Relaxed crystal structures

KPb4Se5 (C2/m), relaxed in r2SCAN:
{"group": "C2/m", "cell": {"a": 14.538, "b": 4.345, "c": 10.844, "beta": 120.04}, "sites": [["K", "2a", 0, 0, 0], ["Pb", "4i", 0.2031, 0, 0.8032], ["Pb", "4i", 0.4001, 0, 0.6005], ["Se", "2c", 0, 0, 0.5], ["Se", "4i", 0.2023, 0, 0.3157], ["Se", "4i", 0.3903, 0, 0.1095]]}

TlPb4Se5 (I4/mmm), relaxed in r2SCAN:
{"group": "I4/mmm", "cell": {"a": 4.337, "c": 30.987}, "sites": [["Tl", "2a", 0, 0, 0], ["Pb", "4e", 0, 0, 0.1994], ["Pb", "4e", 0, 0, 0.3996], ["Se", "2b", 0, 0, 0.5], ["Se", "4e", 0, 0, 0.1015], ["Se", "4e", 0, 0, 0.3005]]}

TlPb4Se5 (I4/m), relaxed in r2SCAN:
{"group": "I4/m", "cell": {"a": 9.754, "c": 6.129}, "sites": [["Pb", "8h", 0.1987, 0.401, 0], ["Tl", "2a", 0, 0, 0], ["Se", "2b", 0, 0, 0.5], ["Se", "8h", 0.1003, 0.6967, 0]]}

KPb4Se5 (I4/m), relaxed in r2SCAN:
{"group": "I4/m", "cell": {"a": 9.782, "c": 6.157}, "sites": [["Pb", "8h", 0.2028, 0.402, 0], ["K", "2a", 0, 0, 0], ["Se", "2b", 0, 0, 0.5], ["Se", "8h", 0.1014, 0.6859, 0]]}

SrY4Se5 (R-3m), relaxed in r2SCAN:
{"group": "R-3m", "cell": {"a": 4.137, "c": 50.612}, "sites": [["Sr", "3a", 0, 0, 0], ["Y", "6c", 0, 0, 0.2], ["Y", "6c", 0, 0, 0.4045], ["Se", "3b", 0, 0, 0.5], ["Se", "6c", 0, 0, 0.1023], ["Se", "6c", 0, 0, 0.2956]]}
